Relaxed point defects in Ba4PtO6 (R-3c)

Each is one defect in a periodic cell, named by the atoms that it adds and removes. Nearby atoms may have rearranged, and its site needn't be the most stable one. Unless it was free, the lattice is the bulk crystal's, which may come from another functional.

O in place of one Ba atom (Ba23O37Pt6, charge -2), loosely relaxed in r2SCAN:
66
Lattice="5.122 8.8715 0 10.2439 0 0 0 0 -12.7062" pbc="T T T"
O 9.219 4.509 -11.757
O 11.98 5.689 -11.792
O 9.601 7.458 -11.817
Ba 5.167 3.008 -11.692
O 1.754 0.192 -11.646
O 9.24 1.393 -11.575
Ba 11.576 2.828 -11.568
O 4.424 7.298 -11.577
Ba 12.269 8.587 -11.577
Ba 6.94 6.381 -11.488
Pt 10.272 5.887 -10.588
Ba 3.814 0.028 -9.7
O 6.172 1.612 -9.718
O 3.45 2.8 -9.75
O 5.825 4.538 -9.692
Ba 8.459 3.108 -9.536
Ba 13.562 5.76 -9.544
O 10.953 4.337 -9.372
O 8.593 6.082 -9.371
O 11.292 7.281 -9.398
O 6.541 8.689 -8.792
Pt 5.12 2.97 -8.515
Ba 1.788 2.491 -7.627
Ba 7.076 0.295 -7.506
O 9.468 1.569 -7.45
Ba 6.414 6.024 -7.55
Ba 10.273 5.921 -7.414
O 14.258 7.471 -7.439
O 4.394 1.369 -7.339
O 6.815 3.185 -7.303
O 4.069 4.333 -7.332
O 6.738 8.668 -7.332
Pt 10.131 0 -6.284
Ba 5.091 2.952 -5.37
O 11.225 4.528 -5.422
O 8.529 5.765 -5.441
O 10.909 7.494 -5.413
Ba 8.851 2.985 -5.302
Ba 13.467 6.161 -5.294
Ba 8.377 8.562 -5.229
O 8.441 0.2 -5.093
O 0.977 1.398 -5.125
O 5.765 7.275 -5.111
Pt 10.227 5.915 -4.228
O 4.092 1.552 -3.37
O 6.81 2.768 -3.367
O 4.408 4.508 -3.364
Ba 12.104 3.239 -3.196
Ba 6.971 5.621 -3.189
Ba 11.615 8.865 -3.164
Ba 15.344 8.869 -3.156
O 9.528 4.339 -3.034
O 11.937 6.092 -3.024
O 9.218 7.294 -3.014
Pt 5.109 2.945 -2.162
O 10.935 1.599 -1.239
O 6.147 7.459 -1.232
O 13.623 8.675 -1.216
Ba 3.263 0.27 -1.093
Ba 8.362 2.664 -1.063
Ba 3.754 5.904 -1.059
O 6.121 4.34 -0.992
Ba 10.242 5.872 -1.028
O 5.814 1.396 -0.944
O 3.419 3.119 -0.947
Pt 0.007 -0.001 -0.016

O in place of one Ba atom (Ba23O37Pt6, charge -4), loosely relaxed in r2SCAN:
66
Lattice="5.122 8.8715 0 10.2439 0 0 0 0 -12.7062" pbc="T T T"
O 12.092 5.681 -11.86
O 9.68 7.411 -11.855
O 9.35 4.468 -11.829
O 1.666 0.293 -11.75
Ba 11.679 2.964 -11.653
O 14.544 7.503 -11.68
O 9.203 1.44 -11.597
Ba 5.094 2.767 -11.565
Ba 7.123 6.36 -11.533
Ba 12.082 8.574 -11.535
Pt 10.388 5.826 -10.618
O 5.991 4.222 -9.682
O 6.258 1.518 -9.603
O 3.478 2.83 -9.623
Ba 3.563 5.704 -9.578
O 5.866 6.817 -9.552
Ba 0.283 0.199 -9.54
Ba 8.443 3.182 -9.535
O 11.018 4.27 -9.382
O 8.709 5.849 -9.444
O 11.521 7.123 -9.424
Pt 5.189 2.864 -8.426
O 9.572 1.627 -7.458
Ba 1.986 2.642 -7.48
Ba 6.541 5.966 -7.465
Ba 10.283 6.017 -7.504
Ba 6.948 0.287 -7.426
O 14.263 7.638 -7.43
O 4.179 4.359 -7.278
O 6.774 8.786 -7.316
O 6.902 3.061 -7.225
O 4.423 1.421 -7.055
Pt 10.194 0.08 -6.253
O 11.259 4.599 -5.471
O 8.56 5.782 -5.426
O 10.935 7.519 -5.425
Ba 8.9 3.019 -5.323
Ba 5.193 3.073 -5.282
Ba 13.497 6.253 -5.324
Ba 8.378 8.641 -5.31
O 8.425 0.285 -5.072
O 1.016 1.489 -5.069
O 5.76 7.324 -5.065
Pt 10.251 5.957 -4.247
O 4.098 1.635 -3.347
O 6.838 2.841 -3.276
O 4.435 4.595 -3.289
Ba 6.476 0.046 -3.181
Ba 10.195 0.085 -3.183
Ba 12.137 3.301 -3.201
Ba 6.996 5.689 -3.151
O 9.542 4.381 -3.056
O 11.985 6.153 -3.063
O 9.236 7.315 -3.003
Pt 5.109 2.999 -2.1
O 10.928 1.72 -1.31
O 6.104 7.543 -1.295
O 13.553 8.771 -1.283
Ba 3.265 0.282 -1.073
Ba 10.322 5.888 -1.065
O 5.784 1.399 -0.962
Ba 8.337 2.716 -1.036
Ba 3.801 5.961 -1.019
O 3.411 3.158 -0.915
O 6.097 4.339 -0.857
Pt 10.184 0.104 -0.118

O in place of one Ba atom (Ba23O37Pt6, charge -1, atomic moments summing to 0.9 μB), loosely relaxed in r2SCAN:
66
Lattice="5.122 8.8715 0 10.2439 0 0 0 0 -12.7062" pbc="T T T"
Pt 0.014 0.007 -12.701
O 9.218 4.503 -11.757
O 11.971 5.697 -11.793
O 9.578 7.463 -11.813
Ba 5.16 2.999 -11.683
O 1.717 0.197 -11.646
O 9.258 1.364 -11.576
Ba 11.596 2.872 -11.568
O 4.43 7.308 -11.567
Ba 12.248 8.576 -11.573
Ba 6.944 6.339 -11.48
Pt 10.262 5.891 -10.59
Ba 3.794 0.021 -9.676
O 6.163 1.597 -9.713
O 3.449 2.797 -9.738
O 5.833 4.517 -9.681
Ba 8.461 3.102 -9.523
Ba 13.574 5.771 -9.543
O 10.956 4.349 -9.378
O 8.587 6.075 -9.368
O 11.277 7.286 -9.405
O 6.458 8.66 -8.845
Pt 5.118 2.958 -8.508
Ba 1.801 2.546 -7.606
Ba 7.057 0.291 -7.502
O 9.486 1.555 -7.46
Ba 6.428 5.982 -7.536
Ba 10.272 5.929 -7.414
O 14.272 7.478 -7.442
O 6.693 8.67 -7.406
O 4.381 1.359 -7.333
O 6.817 3.166 -7.297
O 4.075 4.327 -7.324
Pt 10.136 0.001 -6.311
Ba 5.098 2.932 -5.358
O 11.226 4.528 -5.423
O 8.528 5.766 -5.444
O 10.918 7.499 -5.413
Ba 8.853 2.992 -5.301
Ba 13.463 6.165 -5.294
Ba 8.379 8.563 -5.255
O 0.984 1.392 -5.157
O 8.481 0.199 -5.113
O 5.764 7.288 -5.133
Pt 10.227 5.921 -4.23
O 4.099 1.549 -3.353
O 6.816 2.767 -3.36
O 4.414 4.504 -3.355
Ba 10.235 0.016 -3.166
Ba 12.109 3.249 -3.188
Ba 6.975 5.615 -3.194
Ba 11.617 8.865 -3.174
O 9.53 4.344 -3.041
O 11.936 6.097 -3.025
O 9.216 7.304 -3.023
Pt 5.118 2.945 -2.155
O 10.943 1.602 -1.221
O 6.127 7.484 -1.209
O 13.669 8.674 -1.186
Ba 3.267 0.289 -1.092
Ba 8.362 2.675 -1.072
Ba 3.755 5.896 -1.053
O 6.128 4.345 -0.984
Ba 10.234 5.881 -1.034
O 5.826 1.391 -0.941
O 3.425 3.121 -0.945

O in place of one Ba atom (Ba23O37Pt6, charge -3, atomic moments summing to 0.9 μB), loosely relaxed in r2SCAN:
66
Lattice="5.122 8.8715 0 10.2439 0 0 0 0 -12.7062" pbc="T T T"
O 12.083 5.695 -11.86
O 9.669 7.407 -11.881
O 9.349 4.469 -11.839
O 1.673 0.259 -11.703
Ba 11.677 2.948 -11.651
Ba 5.092 2.799 -11.581
Ba 7.162 6.323 -11.615
O 4.324 7.482 -11.642
O 9.246 1.424 -11.532
Ba 12.072 8.591 -11.55
Pt 10.37 5.843 -10.632
O 5.998 4.304 -9.683
O 6.272 1.611 -9.603
O 3.497 2.903 -9.613
Ba 3.39 5.647 -9.556
Ba 0.249 0.025 -9.537
Ba 8.482 3.199 -9.527
O 8.681 5.868 -9.475
O 5.803 6.523 -9.549
O 11.017 4.3 -9.376
O 11.471 7.167 -9.431
Pt 5.197 2.951 -8.412
Ba 6.949 0.309 -7.451
O 9.597 1.6 -7.533
Ba 1.977 2.629 -7.493
Ba 10.234 6.048 -7.509
O 14.283 7.618 -7.452
O 6.786 8.736 -7.351
Ba 6.536 5.948 -7.307
O 6.912 3.126 -7.214
O 4.183 4.38 -7.243
O 4.455 1.477 -7.133
Pt 10.204 0.075 -6.278
O 11.251 4.611 -5.492
O 8.547 5.796 -5.416
O 10.925 7.541 -5.433
Ba 8.922 3.018 -5.339
Ba 5.197 3.05 -5.258
Ba 13.478 6.261 -5.32
Ba 8.385 8.653 -5.307
O 8.44 0.298 -5.105
O 1.026 1.482 -5.098
O 5.76 7.345 -5.064
Pt 10.249 5.965 -4.257
O 4.107 1.632 -3.335
O 6.848 2.843 -3.265
O 4.442 4.589 -3.289
Ba 6.489 0.047 -3.173
Ba 10.191 0.097 -3.178
Ba 12.141 3.302 -3.206
O 9.548 4.38 -3.074
Ba 7 5.689 -3.135
O 11.985 6.155 -3.08
O 9.239 7.321 -3.009
Pt 5.116 2.999 -2.093
O 10.939 1.706 -1.282
O 6.102 7.547 -1.285
O 13.566 8.77 -1.255
Ba 3.264 0.285 -1.069
Ba 10.34 5.88 -1.084
Ba 8.349 2.696 -1.024
Ba 3.803 5.967 -1.016
O 5.787 1.403 -0.946
O 3.415 3.158 -0.912
O 6.112 4.342 -0.85
Pt 10.198 0.092 -0.088

O in place of one Pt atom (Ba24O37Pt5, charge -4), loosely relaxed in r2SCAN:
66
Lattice="5.122 8.8715 0 10.2439 0 0 0 0 -12.7062" pbc="T T T"
Ba 12.261 8.363 -11.955
O 9.341 1.312 -11.852
O 9.214 4.521 -11.85
O 11.958 5.596 -11.881
O 9.66 7.446 -11.899
Ba 11.633 2.866 -11.803
Ba 7.028 6.316 -11.764
Ba 5.311 2.859 -11.53
O 2.108 0.384 -11.234
O 4.523 6.814 -11.229
O 8.127 1.602 -11.001
Pt 10.28 5.875 -10.688
Ba 15.347 8.867 -9.83
O 3.508 2.809 -9.562
O 10.93 4.283 -9.472
O 5.878 4.453 -9.499
Ba 3.252 5.539 -9.487
O 8.568 6.144 -9.48
O 11.353 7.264 -9.518
Ba 8.973 8.861 -9.476
O 6.077 1.586 -9.424
Ba 8.375 3.394 -9.305
Pt 5.122 2.963 -8.3
O 9.583 1.545 -7.592
O 14.372 7.516 -7.585
O 6.801 8.677 -7.615
Ba 1.861 2.614 -7.465
Ba 10.298 5.941 -7.542
Ba 7.082 0.268 -7.45
Ba 6.453 5.983 -7.418
O 4.361 1.395 -7.117
O 6.843 3.116 -7.086
O 4.116 4.404 -7.111
Pt 0.017 0.002 -6.356
O 11.206 4.463 -5.628
O 8.518 5.785 -5.644
O 11.008 7.455 -5.603
Ba 8.899 2.893 -5.282
Ba 13.543 6.247 -5.259
Ba 8.324 8.577 -5.286
Ba 5.102 2.955 -5.199
O 8.598 0.186 -5.117
O 1.026 1.349 -5.129
O 5.805 7.338 -5.112
Pt 10.236 5.89 -4.423
O 4.081 1.55 -3.259
O 6.852 2.706 -3.312
Ba 1.93 3.269 -3.302
Ba 7.022 5.598 -3.289
Ba 11.582 8.834 -3.311
O 9.488 4.398 -3.219
O 4.474 4.532 -3.238
O 11.893 5.977 -3.237
O 9.318 7.267 -3.205
Ba 0.033 0 -2.812
Pt 5.156 2.912 -2.071
O 13.292 8.185 -1.619
O 10.907 2.115 -1.519
O 6.628 7.283 -1.478
Ba 10.277 5.85 -1.202
Ba 8.374 2.681 -1.07
Ba 3.237 0.287 -0.962
O 5.836 1.323 -0.927
O 6.197 4.275 -0.888
Ba 3.9 5.85 -0.94
O 3.523 3.103 -0.823

O in place of one Pt atom (Ba24O37Pt5, charge -6), loosely relaxed in r2SCAN:
66
Lattice="5.122 8.8715 0 10.2439 0 0 0 0 -12.7062" pbc="T T T"
O 9.183 4.568 -11.891
O 9.614 7.485 -11.893
O 11.886 5.606 -11.794
Ba 7.08 6.389 -11.803
Ba 11.491 2.805 -11.651
Ba 5.173 3.13 -11.497
Ba 12.18 8.634 -11.542
O 4.561 6.712 -11.286
O 2.017 0.354 -11.218
O 8.94 1.575 -11.154
Pt 10.192 5.897 -10.678
Ba 5.062 8.718 -9.726
O 6.106 1.564 -9.557
Ba 3.158 5.423 -9.575
O 3.472 2.701 -9.489
O 10.829 4.308 -9.455
O 11.195 7.29 -9.525
Ba 8.898 8.863 -9.462
Ba 8.349 3.285 -9.409
O 5.852 4.441 -9.417
O 8.467 6.134 -9.443
Pt 5.139 2.886 -8.286
O 13.8 7.168 -7.912
O 9.579 1.582 -7.594
O 6.78 8.64 -7.629
Ba 10.284 5.963 -7.544
Ba 7.107 0.255 -7.42
Ba 6.398 5.954 -7.416
Ba 1.858 2.555 -7.27
O 4.447 1.278 -7.156
O 4.141 4.258 -7.084
O 6.82 3.093 -7.04
Pt 10.253 0.038 -6.346
O 11.215 4.53 -5.62
O 8.503 5.708 -5.625
O 10.969 7.532 -5.601
Ba 13.569 6.291 -5.436
Ba 8.331 8.533 -5.369
Ba 8.894 2.965 -5.28
O 8.6 0.267 -5.07
Ba 4.992 2.826 -5.122
O 5.809 7.349 -5.099
O 1.942 1.739 -4.78
Pt 10.258 5.942 -4.431
O 11.96 6.135 -3.358
Ba 6.471 0.041 -3.318
O 6.927 2.772 -3.243
O 9.597 4.438 -3.188
O 4.598 4.574 -3.233
Ba 7.089 5.627 -3.249
O 9.333 7.32 -3.188
Ba 0.229 0.247 -3.105
Ba 2.044 3.482 -3.064
O 4.277 1.586 -2.993
Pt 5.278 3.027 -1.956
O 6.51 7.442 -1.569
O 13.519 8.655 -1.456
O 10.964 2.088 -1.379
Ba 10.427 5.962 -1.181
O 12.332 7.787 -1.193
Ba 4.041 6.088 -0.996
Ba 3.2 0.379 -0.922
Ba 8.449 2.631 -0.897
O 3.578 3.29 -0.784
O 6.331 4.425 -0.825
O 5.912 1.522 -0.694

O in place of one Pt atom (Ba24O37Pt5, charge -5, atomic moments summing to 1 μB), loosely relaxed in r2SCAN:
66
Lattice="5.122 8.8715 0 10.2439 0 0 0 0 -12.7062" pbc="T T T"
O 9.223 4.579 -11.866
O 11.943 5.603 -11.753
Ba 7.087 6.348 -11.79
O 9.64 7.477 -11.839
Ba 11.525 2.87 -11.712
Ba 5.124 3.052 -11.51
Ba 12.167 8.631 -11.512
O 2.115 0.439 -11.25
O 8.903 1.59 -11.202
O 4.569 6.747 -11.246
Pt 10.242 5.893 -10.64
Ba 5.144 8.813 -9.822
O 6.091 1.559 -9.54
O 3.474 2.759 -9.478
O 5.867 4.433 -9.464
Ba 3.211 5.506 -9.485
O 8.494 6.147 -9.457
Ba 3.8 0.002 -9.438
Ba 8.364 3.284 -9.428
O 10.874 4.294 -9.421
O 11.275 7.27 -9.438
Pt 5.15 2.914 -8.292
O 14.168 7.345 -7.806
O 9.603 1.564 -7.61
O 6.826 8.667 -7.621
Ba 10.223 5.936 -7.516
Ba 7.113 0.271 -7.421
Ba 1.853 2.616 -7.367
Ba 6.444 5.978 -7.442
O 4.421 1.356 -7.089
O 6.878 3.081 -7.095
O 4.166 4.315 -7.094
Pt 0.029 0.011 -6.367
O 11.243 4.537 -5.623
O 8.503 5.763 -5.584
O 10.982 7.523 -5.615
Ba 13.58 6.267 -5.358
Ba 8.979 2.922 -5.258
Ba 8.31 8.599 -5.292
Ba 5.161 2.948 -5.16
O 8.598 0.225 -5.099
O 5.825 7.335 -5.108
O 1.316 1.562 -4.895
Pt 10.267 5.945 -4.418
Ba 6.439 0.038 -3.309
O 11.97 6.089 -3.329
O 4.172 1.615 -3.168
O 6.921 2.763 -3.22
Ba 1.997 3.392 -3.187
O 9.595 4.446 -3.187
O 4.561 4.6 -3.248
Ba 7.096 5.627 -3.228
O 9.34 7.318 -3.184
Ba 0.128 0.112 -2.987
Pt 5.213 3.014 -2.008
O 6.564 7.388 -1.5
O 10.936 2.08 -1.441
O 13.453 8.605 -1.431
Ba 10.422 5.947 -1.167
O 12.262 7.754 -1.156
Ba 3.234 0.356 -0.938
Ba 8.426 2.631 -0.901
Ba 3.973 6.022 -0.939
O 5.841 1.481 -0.777
O 3.518 3.268 -0.834
O 6.261 4.359 -0.823

Ba in place of one O atom (Ba25O35Pt6, charge +2), loosely relaxed in r2SCAN:
66
Lattice="5.122 8.8715 0 10.2439 0 0 0 0 -12.7062" pbc="T T T"
Pt 5.258 8.844 -12.564
Ba 11.311 3.368 -11.92
O 9.125 4.685 -11.856
O 11.844 5.926 -11.841
Ba 12.189 8.622 -11.694
Ba 2.911 0.823 -11.614
Ba 5.291 2.999 -11.644
Ba 6.913 6.091 -11.616
O 9.325 1.411 -11.451
O 9.344 7.643 -11.546
O 4.454 7.309 -11.391
Pt 10.178 5.984 -10.566
O 3.419 2.452 -9.71
O 5.797 4.475 -9.654
O 6.14 1.508 -9.624
O 10.954 4.345 -9.552
Ba 13.483 5.623 -9.562
Ba 8.373 3.211 -9.511
Ba 0.054 0.021 -9.449
O 8.513 6.038 -9.322
O 11.306 7.213 -9.319
Ba 9.203 8.629 -8.878
Pt 5.113 2.912 -8.464
O 14.367 7.512 -7.569
O 9.576 1.579 -7.507
O 6.854 8.677 -7.51
Ba 1.921 2.613 -7.35
O 4.046 4.336 -7.357
Ba 10.304 5.643 -7.399
Ba 6.47 5.891 -7.406
Ba 7.102 0.304 -7.345
O 6.826 3.154 -7.332
O 4.479 1.468 -7.079
Pt 5.135 8.858 -6.297
O 10.92 7.358 -5.569
O 8.506 5.637 -5.495
O 11.262 4.423 -5.373
Ba 8.353 8.56 -5.366
Ba 5.191 3.201 -5.301
Ba 13.47 6.211 -5.286
Ba 8.902 2.922 -5.228
O 8.551 0.157 -5.133
O 1.005 1.325 -5.054
O 5.79 7.289 -5.106
Pt 10.213 5.854 -4.283
O 4.081 1.765 -3.533
Ba 6.455 0.021 -3.345
O 6.794 2.791 -3.28
O 4.421 4.619 -3.22
Ba 6.971 5.603 -3.168
O 9.192 7.286 -3.226
Ba 12.097 3.349 -3.14
O 11.867 6.077 -3.059
Ba 15.252 8.798 -3.053
O 9.528 4.38 -2.935
Pt 5.07 2.978 -2.105
Ba 3.167 0.279 -1.876
O 13.24 8.576 -1.484
O 0.858 1.48 -1.097
Ba 8.322 2.551 -1.145
Ba 10.116 6.216 -1.086
O 6.245 7.458 -1.092
Ba 3.702 6.025 -1.049
O 5.527 1.284 -0.941
O 6.167 4.28 -0.916
O 3.401 3.117 -0.823

Ba in place of one O atom (Ba25O35Pt6, charge +3, atomic moments summing to 0.9 μB), loosely relaxed in r2SCAN:
66
Lattice="5.122 8.8715 0 10.2439 0 0 0 0 -12.7062" pbc="T T T"
Pt 5.233 8.839 -12.577
Ba 11.342 3.393 -11.91
O 9.131 4.661 -11.849
O 11.852 5.927 -11.837
Ba 12.137 8.622 -11.701
Ba 2.975 0.836 -11.621
Ba 5.292 3.02 -11.648
Ba 6.944 6.07 -11.587
O 9.356 1.362 -11.494
O 9.348 7.627 -11.547
O 4.474 7.352 -11.431
Pt 10.184 5.973 -10.563
O 3.418 2.462 -9.721
O 5.8 4.485 -9.652
O 6.139 1.511 -9.639
O 10.96 4.342 -9.55
Ba 8.375 3.211 -9.487
Ba 13.48 5.619 -9.537
Ba 0.055 0.02 -9.41
O 8.52 6.024 -9.326
O 11.307 7.209 -9.327
Ba 9.204 8.621 -8.871
Pt 5.113 2.912 -8.472
O 14.37 7.511 -7.564
O 9.575 1.574 -7.504
O 6.848 8.679 -7.505
O 4.052 4.332 -7.36
Ba 10.308 5.647 -7.392
Ba 6.474 5.884 -7.391
Ba 7.093 0.304 -7.336
Ba 1.928 2.617 -7.344
O 6.823 3.149 -7.34
O 4.48 1.471 -7.091
Pt 5.135 8.859 -6.293
O 10.918 7.358 -5.559
O 8.512 5.641 -5.491
O 11.256 4.43 -5.369
Ba 8.364 8.559 -5.369
Ba 5.194 3.192 -5.306
Ba 13.465 6.21 -5.292
Ba 8.901 2.927 -5.236
O 8.556 0.156 -5.129
O 1.004 1.326 -5.053
O 5.791 7.294 -5.103
Pt 10.211 5.855 -4.279
O 4.083 1.769 -3.53
Ba 6.449 0.019 -3.344
O 6.782 2.796 -3.27
Ba 12.099 3.354 -3.162
O 4.416 4.617 -3.225
Ba 6.972 5.591 -3.2
O 9.186 7.28 -3.22
O 11.863 6.074 -3.057
Ba 15.249 8.799 -3.083
O 9.524 4.375 -2.937
Pt 5.058 2.985 -2.105
Ba 3.181 0.283 -1.893
O 13.254 8.591 -1.479
Ba 8.303 2.584 -1.164
Ba 3.664 6.006 -1.081
Ba 10.117 6.197 -1.089
O 0.853 1.438 -1.04
O 6.22 7.5 -1.034
O 5.506 1.285 -0.935
O 6.149 4.308 -0.925
O 3.385 3.115 -0.83

Ba in place of one O atom (Ba25O35Pt6, charge +1, atomic moments summing to 0.6 μB), loosely relaxed in r2SCAN:
66
Lattice="5.122 8.8715 0 10.2439 0 0 0 0 -12.7062" pbc="T T T"
Pt 5.23 8.859 -12.594
Ba 11.357 3.325 -11.919
O 9.14 4.644 -11.88
O 11.885 5.882 -11.852
Ba 5.22 2.952 -11.668
Ba 12.186 8.607 -11.69
Ba 6.941 6.11 -11.567
O 9.429 7.632 -11.562
Ba 2.849 0.676 -11.492
O 9.295 1.411 -11.482
O 4.453 7.314 -11.416
Pt 10.225 5.925 -10.567
O 3.424 2.451 -9.698
O 5.804 4.455 -9.684
O 6.143 1.502 -9.625
Ba 3.254 5.61 -9.569
Ba 0.012 0.019 -9.453
Ba 8.382 3.195 -9.535
O 11.002 4.251 -9.515
O 8.565 5.957 -9.318
O 11.35 7.187 -9.304
Ba 9.216 8.569 -8.848
Pt 5.118 2.907 -8.474
O 9.572 1.595 -7.469
O 14.371 7.502 -7.537
O 6.822 8.695 -7.476
Ba 7.109 0.31 -7.351
Ba 1.918 2.599 -7.382
O 4.053 4.34 -7.365
Ba 10.329 5.628 -7.405
Ba 6.48 5.91 -7.429
O 6.833 3.162 -7.342
O 4.477 1.475 -7.084
Pt 5.122 8.868 -6.271
O 10.901 7.378 -5.576
O 8.5 5.658 -5.504
O 11.252 4.442 -5.361
Ba 5.196 3.209 -5.315
Ba 13.467 6.222 -5.282
Ba 8.347 8.583 -5.347
Ba 8.894 2.938 -5.224
O 8.526 0.168 -5.107
O 5.787 7.286 -5.101
O 0.983 1.342 -5.028
Pt 10.199 5.881 -4.281
O 4.063 1.769 -3.562
Ba 6.429 0.037 -3.346
O 6.803 2.817 -3.295
O 4.422 4.655 -3.257
Ba 6.977 5.628 -3.162
O 9.178 7.317 -3.203
Ba 12.077 3.359 -3.148
O 11.855 6.097 -3.069
Ba 15.249 8.781 -3.044
O 9.517 4.405 -2.939
Pt 5.069 3.017 -2.135
Ba 3.176 0.357 -1.806
O 13.208 8.549 -1.5
O 11.039 1.513 -1.144
Ba 8.317 2.573 -1.129
Ba 10.131 6.218 -1.073
O 6.273 7.475 -1.088
O 5.569 1.326 -0.977
Ba 3.705 6.024 -1.046
O 3.387 3.183 -0.886
O 6.149 4.301 -0.908

Ba in place of one Pt atom (Ba25O36Pt5, charge -2), relaxed in r2SCAN:
66
Lattice="5.122 8.8715 0 10.2439 0 0 0 0 -12.7062" pbc="T T T"
O 9.233 4.542 -11.835
O 11.939 5.725 -11.833
O 9.565 7.473 -11.836
Ba 11.625 3.032 -11.685
Ba 7.063 6.152 -11.686
Ba 12.038 8.567 -11.685
Ba 5.116 2.959 -11.549
O 2.046 0.497 -11.234
O 8.805 1.514 -11.223
O 4.534 6.851 -11.228
Pt 10.245 5.914 -10.638
O 6.057 1.563 -9.558
O 3.447 2.841 -9.55
O 5.864 4.46 -9.553
Ba 3.776 0.01 -9.458
Ba 8.355 3.256 -9.457
Ba 3.24 5.598 -9.455
Ba 5.125 8.87 -9.533
O 10.92 4.328 -9.44
O 8.533 6.121 -9.439
O 11.281 7.293 -9.441
Pt 5.124 2.955 -8.352
O 9.569 1.564 -7.551
O 14.347 7.501 -7.551
Ba 10.248 5.913 -7.494
O 6.819 8.676 -7.549
Ba 7.006 0.295 -7.415
Ba 1.871 2.667 -7.414
Ba 6.485 5.914 -7.412
O 6.845 3.095 -7.15
O 4.381 1.396 -7.15
O 4.145 4.375 -7.15
Pt 5.123 8.87 -6.354
O 11.222 4.492 -5.56
O 8.523 5.776 -5.56
O 10.989 7.472 -5.559
Ba 8.88 2.956 -5.296
Ba 13.495 6.2 -5.296
Ba 8.362 8.575 -5.293
O 8.549 0.193 -5.158
O 1.019 1.368 -5.158
Ba 5.122 2.957 -5.214
O 5.797 7.305 -5.157
Pt 10.244 5.914 -4.357
O 4.089 1.576 -3.268
O 6.834 2.753 -3.268
Ba 12.125 3.269 -3.253
O 4.445 4.542 -3.269
Ba 7.011 5.616 -3.253
Ba 11.592 8.861 -3.251
Ba 0.001 0.001 -3.177
O 9.501 4.411 -3.156
O 11.92 6.025 -3.158
O 9.313 7.307 -3.155
Pt 5.121 2.958 -2.07
O 10.825 2.023 -1.48
O 6.576 7.359 -1.484
O 13.321 8.366 -1.477
Ba 10.248 5.914 -1.161
Ba 3.335 0.304 -1.021
Ba 8.302 2.722 -1.021
Ba 3.734 5.833 -1.021
O 5.808 1.4 -0.872
O 3.426 3.141 -0.877
O 6.13 4.333 -0.874
Ba 5.122 8.869 -0.003

Pt in place of one O atom (Ba24O35Pt7, charge -2), loosely relaxed in r2SCAN:
66
Lattice="5.122 8.8715 0 10.2439 0 0 0 0 -12.7062" pbc="T T T"
Pt 0.037 0.011 -12.701
Ba 11.506 3.11 -11.862
O 9.234 4.585 -11.877
O 12.006 5.759 -11.803
Ba 12.171 8.572 -11.754
Ba 7.014 6.169 -11.65
O 9.642 7.46 -11.734
Ba 4.955 2.778 -11.584
O 9.203 1.395 -11.534
O 4.485 7.315 -11.459
Pt 2.406 0.488 -11.241
Pt 10.3 5.878 -10.61
O 5.881 4.505 -9.678
O 6.192 1.609 -9.568
Ba 8.386 3.235 -9.576
Ba 10.252 0.062 -9.525
O 3.506 2.921 -9.462
Ba 3.312 5.629 -9.541
O 10.978 4.25 -9.424
O 8.579 6.011 -9.411
O 11.385 7.196 -9.384
Ba 9.175 8.729 -9.116
Pt 5.212 3.034 -8.38
O 9.584 1.58 -7.509
Ba 10.263 5.786 -7.454
O 14.379 7.512 -7.545
O 6.838 8.692 -7.472
Ba 7.071 0.303 -7.4
Ba 1.911 2.635 -7.449
Ba 6.511 5.947 -7.405
O 6.974 3.19 -7.216
O 4.186 4.445 -7.219
O 4.49 1.511 -7.103
Pt 10.244 0.005 -6.301
O 10.912 7.414 -5.558
O 11.213 4.47 -5.466
O 8.465 5.731 -5.499
Ba 8.887 2.957 -5.282
Ba 5.209 3.102 -5.257
Ba 13.483 6.207 -5.293
Ba 8.338 8.62 -5.283
O 8.493 0.198 -5.177
O 5.786 7.313 -5.089
O 0.97 1.351 -5.045
Pt 10.194 5.885 -4.309
O 4.056 1.698 -3.405
Ba 6.369 0.043 -3.343
O 6.842 2.826 -3.277
O 4.435 4.64 -3.304
Ba 12.065 3.263 -3.213
O 11.891 6.013 -3.182
Ba 6.989 5.654 -3.142
O 9.204 7.301 -3.125
Ba 15.126 8.793 -3.06
O 9.502 4.39 -3.018
Pt 5.09 3.023 -2.122
O 13.013 8.296 -1.536
Ba 3.214 0.322 -1.323
O 10.867 1.582 -1.304
O 6.176 7.478 -1.219
Ba 8.294 2.64 -1.063
Ba 10.321 6.061 -1.115
O 5.733 1.425 -0.986
O 3.367 3.206 -0.986
Ba 3.768 5.949 -1.018
O 6.107 4.306 -0.847
